Relaxed structures from a DFT study of these cases:
- N on O's site with added F near the interface of amorphous Al2O3 on amorphous InGaZnO4
- N on O's site near the interface of amorphous Al2O3 on amorphous InGaZnO4

They can include metastable forms and reference structures, such as a clean host or a free molecule. Learned potentials proposed many of the starting structures, and made any amorphous part.

A periodic cell (Al52Ga20In20NO157Zn20, charge +4, net moment 1 μB), relaxed in HSE06:
270
Lattice="11 0 0 0 11 0 0 0 25.6374" pbc="T T T"
O 7.546 9.453 0.242
O 0.238 9.892 0.24
Ga 8.307 3.754 0.266
In 2.612 3.925 0.513
O 5.657 7.2 0.642
Zn 6.904 0.225 0.66
Zn 3.522 0.521 0.672
Ga 5.692 5.316 1.04
In 9.385 9.057 1.011
O 5.81 3.236 1.144
O 9.007 5.289 1.129
In 10.964 6.112 1.149
In 3.563 7.498 1.103
O 1.385 7.697 1.154
O 3.843 5.37 1.376
O 9.106 2.649 1.544
Zn 0.012 2.884 1.602
O 0.412 0.949 1.732
O 3.071 2.165 1.725
O 3.284 9.875 1.722
Zn 1.414 9.633 1.817
O 0.94 4.446 2.258
O 5.784 0.281 2.379
Ga 5.663 2.114 2.511
O 9.653 7.533 2.516
O 8.759 10.568 2.457
O 6.394 5.618 2.841
Zn 8.404 5.902 2.888
Ga 10.319 0.314 3.029
O 4.294 7.737 3.124
Zn 8.726 2.928 3.363
Ga 2.82 2.034 3.52
O 0.356 9.736 3.488
In 4.257 9.915 3.541
O 7.059 2.159 3.746
O 1.067 6.723 3.8
O 4.56 2.748 3.883
Zn 4.948 4.748 3.882
Ga 1.419 4.896 3.999
Ga 10.719 7.971 3.95
In 7.368 10.952 4.07
O 9.376 4.45 4.348
Zn 2.884 7.156 4.313
In 6.022 7.392 4.303
O 10.007 1.486 4.413
O 2.95 0.444 4.481
O 1.648 2.999 4.543
O 5.994 9.463 4.549
O 3.215 5.214 4.639
O 7.946 6.965 4.923
Zn 1.494 10.081 5.024
O 2.977 8.874 5.2
Zn 10.742 3.24 5.33
Ga 5.861 2.528 5.379
O 6.207 4.356 5.461
O 8.698 10.1 5.514
O 10.653 8.151 5.754
O 6.761 1.021 5.889
In 8.219 5.111 5.913
O 0.857 4.872 5.999
O 5.145 6.934 6.192
In 9.807 0.584 6.394
In 2.741 3.928 6.375
Zn 3.057 0.825 6.528
O 4.35 2.372 6.524
In 8.666 8.283 6.549
Zn 0.309 6.565 6.732
O 0.794 10.775 6.692
O 9.998 2.61 7.042
In 3.864 8.306 6.988
Zn 5.676 5.365 7.289
O 9.367 6.369 7.337
O 4.273 10.419 7.455
In 6.457 10.833 7.479
O 1.727 7.746 7.642
O 2.206 2.305 7.737
O 7.454 4.425 7.751
O 3.993 4.573 7.929
O 7.064 8.871 7.857
Ga 0.84 9.382 7.895
O 8.493 0.508 8.095
Ga 4.22 2.492 8.48
In 8.065 2.565 8.476
O 6.047 1.728 8.622
In 0.356 3.085 8.642
O 10.136 9.187 8.633
Zn 8.627 5.496 8.958
O 4.122 8.262 9.114
O 1.972 9.843 9.347
O 5.762 6.021 9.382
Ga 3.937 10.153 9.351
O 1.524 4.504 9.502
O 9.436 3.801 9.594
Zn 2.184 7.681 9.624
In 6.286 8.005 9.603
O 3.683 0.992 9.732
O 10.948 1.329 9.721
Ga 4.146 5.169 9.704
In 9.432 10.994 9.912
Zn 1.677 0.65 10.012
O 8.353 7.09 10.129
Ga 9.947 8.053 10.106
O 4.346 3.398 10.188
O 5.705 10.076 10.272
Zn 6.245 1.014 10.432
O 0.469 7.161 10.475
O 8.099 1.496 10.606
O 3.175 6.269 10.893
In 0.966 5.317 11.255
O 9.726 9.474 11.313
Ga 3.682 2.196 11.408
In 9.289 2.906 11.578
O 2.049 1.509 11.711
Zn 7.806 6.397 11.914
O 3.445 9.264 11.91
Ga 4.127 7.482 11.955
O 5.959 7.671 12.041
O 5.184 1.238 12.151
O 10.924 3.905 12.275
O 8.136 4.586 12.301
Zn 5.117 10.237 12.265
O 3.784 3.649 12.835
O 10.085 1.285 12.877
Ga 0.93 1.271 13.117
Ga 9.846 8.994 13.101
N 5.087 3.728 13.2
O 8.372 7.811 13.19
O 0.584 8.226 13.386
Ga 2.268 9.143 13.37
O 5.461 4.912 13.492
O 1.169 5.531 13.617
O 3.337 7.248 13.571
Ga 5.915 2.046 13.661
Zn 3.186 5.306 13.737
Ga 6.69 8.284 13.771
O 7.647 2.459 13.908
O 6.215 10.085 13.921
O 1.513 10.749 13.948
Al 8.073 4.209 13.999
Al 0.247 4.044 14.073
O 1.214 2.615 14.274
Al 0.715 6.946 14.631
O 9.542 9.972 14.595
In 9.261 1.101 14.821
O 9.618 3.952 14.779
O 7.514 5.595 14.947
O 3.117 9.217 15.072
O 5.739 7.555 15.219
O 5.248 1.413 15.26
O 10.2 7.188 15.475
Al 3.637 7.536 15.483
O 4.042 5.736 15.553
Al 6.132 10.871 15.569
Al 5.817 5.676 15.688
Al 1.982 10.428 15.732
O 1.946 6.817 15.829
O 3.083 3.458 15.893
Al 9.87 8.941 16.025
O 7.745 0.343 16.124
Al 1.436 2.542 16.084
O 0.711 4.308 16.078
Al 8.65 6.48 16.051
O 2.278 1.025 16.305
O 10.562 1.926 16.311
Al 2.429 5.08 16.29
O 8.212 8.231 16.327
Al 4.58 2.721 16.404
O 0.492 9.621 16.381
O 5.844 4.011 16.481
Al 9.874 3.593 16.668
O 5.527 9.709 16.722
Al 6.529 8.179 16.927
O 8.948 5.122 17.141
O 8.118 2.786 17.184
O 6.67 6.324 17.283
O 3.952 7.691 17.354
Al 7.292 4.308 17.529
O 2.737 10.153 17.64
Al 7.882 1.134 17.737
O 4.327 1.932 17.922
Al 4.225 9.338 17.881
O 2.511 5.23 18.011
O 1.526 2.587 18.066
Al 0.977 9.564 18.113
Al 2.636 1.06 18.163
Al 2.748 6.907 18.445
O 10.316 3.491 18.495
O 6.487 0.498 18.618
O 1.374 7.946 18.622
O 10.19 9.075 18.56
O 9.343 0.783 18.677
Al 10.896 1.787 18.716
Al 1.134 4.298 18.743
O 6.71 8.451 18.685
O 0.893 0.206 18.83
O 0.085 5.731 18.897
Al 7.184 6.732 19.13
Al 9.429 5.03 19.228
O 7.441 4.715 19.256
O 8.918 6.811 19.306
Al 10.675 7.421 19.303
Al 5.139 1.486 19.478
O 4.557 9.342 19.645
Al 9.48 10.293 19.641
Al 6.384 9.934 19.806
O 3.367 0.866 19.866
O 3.471 6.742 20.03
O 5.949 6.358 20.346
O 1.855 4.241 20.415
O 0.456 1.908 20.466
O 5.993 2.787 20.455
O 7.999 10.158 20.492
Al 0.974 0.183 20.737
Al 6.14 4.599 20.797
Al 4.862 7.743 20.793
O 5.589 0.338 20.878
O 9.759 4.69 20.947
O 2.064 9.755 20.852
O 0.097 7.456 21.023
Al 3.76 10.455 20.96
Al 2.947 5.466 21.124
O 10.436 10.373 21.076
O 6.223 8.767 21.445
Al 1.286 2.979 21.53
O 4.376 4.549 21.662
Al 6.605 1.652 21.82
Al 0.052 5.767 21.831
Al 1.659 8.166 21.785
O 3.617 8.277 22.03
Al 7.604 9.615 22.132
O 1.818 6.287 22.198
O 8.261 2.34 22.259
O 7.181 4.841 22.301
Al 8.869 4.189 22.403
O 0.987 0.465 22.541
O 2.678 2.439 22.534
O 0.419 3.974 22.659
O 3.869 10.942 22.755
Al 4.138 3.338 22.926
Al 10.599 10.23 22.87
O 7.004 0.1 23.01
O 9.064 9.069 22.991
O 5.596 2.357 23.136
O 9.769 5.918 23.096
Al 2.46 0.827 23.317
O 0.767 8.857 23.283
O 5.037 6.473 23.596
Al 6.581 5.768 23.695
Al 4.136 7.932 23.656
Al 5.354 10.849 23.728
Al 9.279 7.45 23.754
Al 8.684 1.698 23.869
O 9.989 0.52 24.189
O 9.318 3.525 24.219
O 7.582 7.167 24.198
O 5.356 9.146 24.245
Al 0.105 3.908 24.348
O 4.063 3.467 24.695
O 2.833 8.063 24.812
O 2.132 0.488 24.974
Al 5.709 2.623 25.014
Al 1.038 8.386 25.011
O 6.712 4.639 25.107
O 5.183 0.797 25.247
O 7.484 1.95 25.177
O 10.274 7.634 25.227
Al 6.534 8.215 25.179
O 0.607 2.548 25.343
O 1.015 5.091 25.266
Al 0.423 0.724 25.483

A periodic cell (Al52Ga20In20NO157Zn20, charge +4, net moment 1 μB), relaxed in HSE06:
270
Lattice="11 0 0 0 11 0 0 0 25.6374" pbc="T T T"
O 7.535 9.472 0.242
O 0.228 9.916 0.236
Ga 8.294 3.763 0.279
In 2.593 3.952 0.503
O 5.657 7.212 0.643
Zn 6.894 0.244 0.658
Zn 3.513 0.551 0.672
Ga 5.683 5.33 1.041
In 9.377 9.079 1.008
O 8.99 5.303 1.136
In 10.946 6.137 1.128
In 3.556 7.514 1.091
O 1.377 7.72 1.143
O 5.811 3.253 1.152
O 3.833 5.39 1.362
O 9.098 2.661 1.559
Zn 0.002 2.911 1.603
O 0.414 0.976 1.728
O 3.081 2.197 1.718
O 3.283 9.906 1.72
Zn 1.416 9.655 1.802
O 0.929 4.488 2.222
O 5.789 0.305 2.385
Ga 5.671 2.137 2.525
O 9.648 7.553 2.51
O 8.762 10.588 2.453
O 6.387 5.617 2.846
Zn 8.419 5.895 2.913
Ga 10.324 0.333 3.022
O 4.29 7.754 3.1
Zn 8.752 2.918 3.393
Ga 2.807 2.053 3.507
O 0.364 9.758 3.478
In 4.257 9.935 3.54
O 7.063 2.182 3.764
O 1.069 6.751 3.786
O 4.557 2.754 3.906
Zn 4.956 4.751 3.895
Ga 10.725 7.999 3.931
Ga 1.394 4.917 3.974
In 7.363 10.959 4.064
Zn 2.888 7.171 4.293
In 6.029 7.392 4.261
O 10.028 1.483 4.425
O 9.398 4.444 4.365
O 2.948 0.477 4.482
O 1.622 3.043 4.471
O 6.001 9.453 4.523
O 3.216 5.231 4.622
O 7.944 6.936 4.909
Zn 1.521 10.115 4.996
O 2.987 8.89 5.172
Ga 5.842 2.517 5.391
Zn 10.796 3.224 5.409
O 6.195 4.346 5.502
O 8.686 10.096 5.5
O 10.646 8.183 5.737
O 6.71 0.996 5.878
In 8.232 5.084 5.925
O 0.854 4.917 5.962
O 5.145 6.931 6.151
In 2.757 3.994 6.348
In 9.832 0.55 6.383
In 8.655 8.268 6.521
Zn 2.951 0.899 6.584
O 4.323 2.401 6.582
Zn 0.299 6.593 6.674
O 0.826 10.757 6.693
In 3.906 8.341 6.947
O 9.933 2.568 7.062
Zn 5.688 5.393 7.267
O 9.371 6.366 7.316
O 1.883 2.425 7.406
O 4.268 10.461 7.396
In 6.485 10.821 7.49
O 1.764 7.718 7.601
O 7.487 4.391 7.78
O 7.078 8.858 7.843
Ga 0.865 9.34 7.864
O 3.99 4.582 7.993
O 8.526 0.433 8.087
In 8.179 2.537 8.456
Ga 4.471 2.55 8.476
O 6.158 1.711 8.609
O 10.19 9.118 8.637
In 0.404 2.93 8.729
Zn 8.656 5.491 8.951
O 4.169 8.299 9.06
O 5.897 6.075 9.317
O 2.022 9.776 9.33
Ga 3.955 10.253 9.268
O 3.522 1.167 9.501
O 9.618 3.819 9.582
Zn 2.283 7.668 9.574
In 6.293 8.079 9.618
O 10.972 1.178 9.743
Ga 4.368 5.188 9.75
In 9.401 10.915 9.913
O 8.423 7.066 10.141
Ga 10.044 7.965 10.093
Zn 1.639 0.432 10.182
O 4.637 3.418 10.209
O 1.847 3.749 10.181
O 5.667 10.168 10.181
O 0.547 6.952 10.321
Zn 6.228 1.162 10.5
O 8.148 1.533 10.54
O 3.252 6.258 10.839
Ga 3.17 2.61 11.057
O 9.819 9.401 11.295
In 1.068 5.26 11.367
In 9.279 2.914 11.593
O 2.144 1.29 11.798
Zn 7.832 6.397 11.906
O 3.408 9.257 11.908
Ga 4.123 7.499 11.958
O 5.953 7.702 11.995
O 5.215 1.199 12.114
O 10.839 3.964 12.334
O 8.082 4.574 12.286
Zn 5.018 10.318 12.26
O 3.637 3.68 12.713
O 10.065 1.283 12.875
N 4.964 3.711 13.039
Ga 0.916 1.24 13.14
Ga 9.837 8.973 13.098
O 8.344 7.816 13.186
O 5.353 4.887 13.355
O 0.576 8.189 13.352
Ga 2.249 9.145 13.38
Ga 5.82 2.05 13.583
O 1.188 5.513 13.629
O 3.329 7.254 13.567
Zn 3.22 5.307 13.764
Ga 6.656 8.303 13.754
O 7.566 2.465 13.898
O 6.17 10.079 13.922
Al 8.013 4.196 13.99
O 1.432 10.706 13.987
Al 0.206 4.046 14.114
O 1.179 2.61 14.265
Al 0.709 6.936 14.622
O 9.523 9.969 14.577
In 9.21 1.11 14.805
O 9.559 3.949 14.791
O 7.452 5.59 14.935
O 3.097 9.222 15.078
O 5.219 1.442 15.24
O 5.721 7.572 15.224
O 10.178 7.174 15.438
Al 3.63 7.548 15.486
Al 6.094 10.895 15.546
O 4.037 5.744 15.561
Al 5.8 5.706 15.753
O 1.935 6.821 15.824
Al 1.949 10.416 15.752
O 3.058 3.464 15.879
Al 8.625 6.47 16.022
Al 9.851 8.934 15.997
O 7.716 0.342 16.117
Al 1.407 2.542 16.077
O 0.681 4.316 16.053
O 2.244 1.023 16.304
O 10.528 1.93 16.302
Al 2.406 5.083 16.285
O 8.207 8.224 16.324
Al 4.56 2.727 16.395
O 0.459 9.602 16.398
O 5.813 4.03 16.517
Al 9.823 3.584 16.671
O 5.505 9.732 16.721
Al 6.525 8.214 16.925
O 8.908 5.125 17.133
O 8.09 2.781 17.189
O 6.645 6.355 17.299
O 3.933 7.7 17.355
Al 7.27 4.297 17.548
O 2.708 10.154 17.64
Al 7.859 1.126 17.733
O 4.299 1.935 17.916
Al 4.205 9.351 17.878
O 2.484 5.237 18.004
O 1.499 2.6 18.056
Al 0.947 9.564 18.131
Al 2.61 1.067 18.16
Al 2.731 6.913 18.444
O 10.286 3.499 18.491
O 6.463 0.508 18.622
O 1.354 7.946 18.628
O 10.177 9.082 18.601
O 9.321 0.787 18.675
Al 10.871 1.795 18.715
Al 1.111 4.305 18.747
O 6.706 8.48 18.684
O 0.873 0.219 18.829
O 0.06 5.736 18.9
Al 7.168 6.756 19.128
Al 9.406 5.038 19.237
O 7.425 4.721 19.265
O 8.899 6.817 19.314
Al 10.654 7.427 19.315
Al 5.113 1.498 19.477
O 4.539 9.352 19.643
Al 9.459 10.307 19.655
Al 6.366 9.952 19.809
O 3.341 0.874 19.865
O 3.457 6.749 20.026
O 5.934 6.374 20.342
O 1.843 4.251 20.413
O 0.44 1.925 20.462
O 5.971 2.799 20.453
O 7.976 10.184 20.502
Al 0.958 0.199 20.737
Al 6.124 4.614 20.796
Al 4.846 7.757 20.789
O 2.042 9.765 20.848
O 5.565 0.351 20.88
O 9.742 4.699 20.952
O 0.076 7.463 21.033
Al 3.74 10.463 20.962
Al 2.933 5.478 21.124
O 10.418 10.4 21.086
O 6.207 8.78 21.444
Al 1.275 2.99 21.529
O 4.363 4.565 21.662
Al 6.587 1.665 21.819
Al 0.039 5.774 21.837
Al 1.641 8.178 21.785
O 3.602 8.295 22.023
Al 7.585 9.63 22.137
O 1.807 6.301 22.197
O 8.243 2.356 22.26
O 7.163 4.857 22.301
Al 8.849 4.202 22.406
O 0.978 0.487 22.54
O 2.669 2.456 22.532
O 0.409 3.988 22.655
O 3.854 10.953 22.758
Al 4.128 3.355 22.928
Al 10.585 10.252 22.875
O 6.987 0.117 23.011
O 9.049 9.087 22.993
O 5.584 2.373 23.137
O 9.756 5.929 23.102
Al 2.45 0.846 23.317
O 0.753 8.877 23.281
O 5.023 6.491 23.594
Al 4.127 7.953 23.649
Al 6.565 5.784 23.696
Al 5.339 10.867 23.731
Al 9.266 7.466 23.75
Al 8.672 1.718 23.869
O 9.978 0.541 24.19
O 9.303 3.54 24.221
O 7.57 7.182 24.195
O 5.348 9.163 24.245
Al 0.089 3.93 24.343
O 4.053 3.485 24.696
O 2.825 8.089 24.805
O 2.122 0.512 24.974
Al 5.7 2.645 25.016
Al 1.029 8.408 25.007
O 6.697 4.649 25.104
O 5.174 0.817 25.248
O 7.475 1.967 25.181
O 1.002 5.122 25.243
O 10.261 7.656 25.222
Al 6.526 8.231 25.179
O 0.597 2.574 25.342
Al 0.414 0.749 25.483

A periodic cell (Al52Ga20In20NO157Zn20, charge +3, net moment 2 μB), relaxed in HSE06:
270
Lattice="11 0 0 0 11 0 0 0 25.6374" pbc="T T T"
O 7.569 9.473 0.245
Ga 8.301 3.751 0.287
O 0.244 9.911 0.25
In 2.602 3.966 0.486
Zn 6.897 0.24 0.634
Zn 3.525 0.546 0.649
O 5.671 7.206 0.607
Ga 5.696 5.331 1.042
O 8.988 5.322 1.06
In 10.954 6.136 1.121
In 3.573 7.527 1.071
O 1.39 7.712 1.125
In 9.398 9.069 1.05
O 5.85 3.25 1.161
O 3.846 5.4 1.33
O 3.08 2.213 1.635
O 9.094 2.675 1.595
Zn 0.001 2.903 1.603
O 3.327 9.84 1.619
O 0.416 0.971 1.736
Zn 1.451 9.639 1.821
O 0.918 4.495 2.192
O 5.829 0.295 2.348
Ga 5.785 2.125 2.538
O 9.65 7.535 2.533
O 8.814 10.559 2.514
O 6.398 5.613 2.839
Zn 8.454 5.801 2.893
Ga 10.38 0.309 3.068
O 4.31 7.735 3.083
Ga 2.848 2.026 3.425
Zn 8.841 2.879 3.478
O 0.405 9.733 3.502
In 4.286 9.912 3.473
O 7.141 2.112 3.795
O 1.067 6.743 3.76
O 4.597 2.709 3.87
Zn 4.973 4.724 3.9
Ga 1.351 4.899 3.961
Ga 10.733 7.989 3.962
In 7.382 10.936 4.092
O 2.949 0.393 4.222
O 9.329 4.552 4.244
Zn 2.888 7.152 4.255
In 6.048 7.366 4.259
O 1.674 3.032 4.374
O 10.113 1.448 4.495
O 6.02 9.429 4.479
O 3.218 5.216 4.589
O 7.907 6.93 5.03
Zn 1.612 10.182 5
O 2.981 8.851 5.158
Ga 5.75 2.463 5.428
O 6.166 4.274 5.492
Zn 0.118 2.959 5.622
O 8.647 10.08 5.592
O 10.627 8.158 5.771
O 6.652 0.974 5.912
O 0.844 4.9 5.893
In 8.276 5.024 5.919
O 5.132 6.875 6.13
In 2.782 4.018 6.323
In 9.795 0.525 6.461
O 4.188 2.356 6.597
In 8.646 8.22 6.591
Zn 0.282 6.546 6.684
O 0.869 10.746 6.733
In 3.902 8.288 6.915
Zn 2.751 0.914 7.031
O 9.772 2.582 7.053
O 1.531 2.52 7.157
Zn 5.707 5.367 7.244
O 4.313 10.363 7.339
O 9.389 6.307 7.369
In 6.458 10.768 7.502
O 1.749 7.664 7.612
O 7.444 4.389 7.745
O 7.098 8.832 7.946
Ga 0.853 9.283 7.875
O 4.017 4.542 7.996
O 8.46 0.418 8.143
In 8.075 2.523 8.474
Ga 4.427 2.568 8.509
O 6.088 1.727 8.664
In 0.226 3.004 8.73
O 10.186 9.097 8.671
Zn 8.548 5.492 8.985
O 4.201 8.267 9.017
O 3.31 1.085 9.057
Ga 3.928 10.188 9.2
O 5.948 6.013 9.342
O 2.012 9.729 9.349
O 10.941 1.152 9.635
O 9.418 3.776 9.63
Zn 2.27 7.609 9.575
In 6.261 8.038 9.687
Ga 4.383 5.184 9.766
O 1.628 3.919 9.947
In 9.378 10.902 9.956
Zn 1.645 0.483 10.083
O 8.431 7.064 10.202
Ga 10.06 7.959 10.152
O 5.534 10.226 10.238
O 4.407 3.377 10.255
O 0.548 6.962 10.429
Zn 6.169 1.155 10.553
O 8.09 1.466 10.614
O 3.314 6.354 10.738
Ga 2.8 2.984 11.129
O 9.805 9.406 11.348
In 1.056 5.278 11.541
In 9.223 2.847 11.649
O 2.13 1.38 11.692
Zn 7.995 6.421 11.997
Ga 4.106 7.476 11.99
O 5.942 7.757 12.002
O 3.384 9.23 11.982
O 5.199 1.302 12.195
O 10.947 3.649 12.282
Zn 4.922 10.402 12.303
O 2.667 4.226 12.437
O 8.266 4.618 12.417
O 5.6 4.773 12.381
O 10.066 1.149 12.894
Ga 0.92 1.296 13.077
Ga 9.823 9.06 13.176
O 8.347 7.871 13.262
N 5.466 4.122 13.407
Ga 2.187 9.181 13.383
O 0.545 8.275 13.469
Ga 5.869 2.134 13.616
O 0.586 5.629 13.643
O 3.398 7.034 13.576
Ga 6.63 8.345 13.747
Zn 3.526 5.024 13.832
O 7.648 2.422 13.877
O 6.134 10.116 13.934
O 1.535 10.801 13.968
Al 0.158 3.989 14.058
Al 8.066 4.16 14.082
O 1.112 2.556 14.348
Al 0.603 6.969 14.708
O 9.544 9.988 14.703
In 9.283 1.11 14.864
O 9.579 3.785 14.873
O 7.473 5.567 14.994
O 3.085 9.162 15.044
O 5.741 7.579 15.239
O 5.26 1.515 15.26
Al 3.64 7.484 15.414
Al 6.104 10.933 15.547
O 4.122 5.698 15.585
O 10.177 7.228 15.678
Al 2.009 10.437 15.726
O 3.089 3.469 15.833
O 1.96 6.745 15.764
Al 5.858 5.729 15.862
O 7.717 0.361 16.132
Al 1.429 2.519 16.116
O 0.699 4.27 16.16
Al 8.59 6.521 16.151
Al 9.865 8.979 16.171
O 2.328 1.028 16.319
Al 2.395 5.063 16.283
Al 4.582 2.756 16.432
O 8.18 8.295 16.364
O 0.534 9.635 16.384
O 10.585 1.873 16.465
O 5.845 4.046 16.619
Al 9.894 3.576 16.716
O 5.498 9.77 16.72
Al 6.518 8.268 16.926
O 8.131 2.746 17.234
O 8.923 5.097 17.17
O 6.723 6.407 17.321
O 3.953 7.684 17.334
Al 7.322 4.234 17.607
O 2.755 10.154 17.645
Al 7.868 1.098 17.754
O 4.326 1.958 17.944
Al 4.229 9.329 17.884
O 2.526 5.226 18.002
O 1.558 2.587 18.077
Al 1.018 9.57 18.1
Al 2.652 1.063 18.174
Al 2.764 6.901 18.438
O 10.322 3.492 18.531
O 10.18 9.074 18.482
O 6.469 0.496 18.641
Al 10.887 1.765 18.648
O 1.383 7.944 18.604
O 9.33 0.75 18.682
Al 1.133 4.291 18.73
O 6.694 8.498 18.694
O 0.897 0.201 18.816
O 0.088 5.735 18.877
Al 7.19 6.782 19.139
Al 9.436 5.043 19.233
O 7.453 4.727 19.296
O 8.927 6.835 19.285
Al 10.691 7.42 19.273
Al 5.131 1.492 19.497
Al 9.476 10.266 19.629
O 4.547 9.343 19.653
Al 6.372 9.955 19.826
O 3.369 0.858 19.875
O 3.474 6.746 20.03
O 5.953 6.378 20.34
O 0.449 1.907 20.434
O 1.846 4.251 20.409
O 5.997 2.797 20.452
O 8 10.148 20.494
Al 0.962 0.192 20.716
Al 6.145 4.614 20.8
Al 4.861 7.751 20.801
O 2.045 9.757 20.832
O 5.59 0.348 20.896
O 9.754 4.724 20.95
O 0.098 7.465 20.997
Al 3.741 10.435 20.972
Al 2.942 5.468 21.119
O 10.441 10.351 21.055
Al 1.268 2.978 21.51
O 6.218 8.778 21.453
O 4.375 4.552 21.646
Al 6.613 1.666 21.82
Al 0.051 5.782 21.829
Al 1.649 8.18 21.779
O 3.612 8.323 22.014
Al 7.601 9.624 22.139
O 8.266 2.354 22.249
O 1.817 6.304 22.187
O 7.182 4.858 22.3
Al 8.87 4.206 22.407
O 0.978 0.479 22.516
O 2.669 2.454 22.519
O 0.404 3.975 22.643
O 3.856 10.955 22.755
Al 4.137 3.342 22.916
Al 10.595 10.242 22.861
O 7.013 0.116 23.009
O 9.064 9.08 22.986
O 5.598 2.367 23.126
O 9.777 5.94 23.097
Al 2.445 0.845 23.305
O 0.76 8.872 23.273
O 5.037 6.505 23.523
Al 4.145 7.966 23.638
Al 6.569 5.786 23.691
Al 5.353 10.881 23.717
Al 9.278 7.466 23.761
Al 8.692 1.717 23.863
O 9.988 0.528 24.175
O 9.306 3.541 24.209
O 7.578 7.183 24.185
O 5.369 9.173 24.238
Al 0.093 3.92 24.337
O 4.069 3.493 24.677
O 2.832 8.078 24.776
O 2.118 0.507 24.957
Al 5.716 2.664 25.015
Al 1.04 8.41 25.008
O 6.683 4.635 25.084
O 5.188 0.828 25.229
O 7.495 1.967 25.174
O 1.012 5.115 25.22
O 10.27 7.665 25.225
Al 6.552 8.244 25.176
O 0.573 2.559 25.333
Al 0.418 0.738 25.492
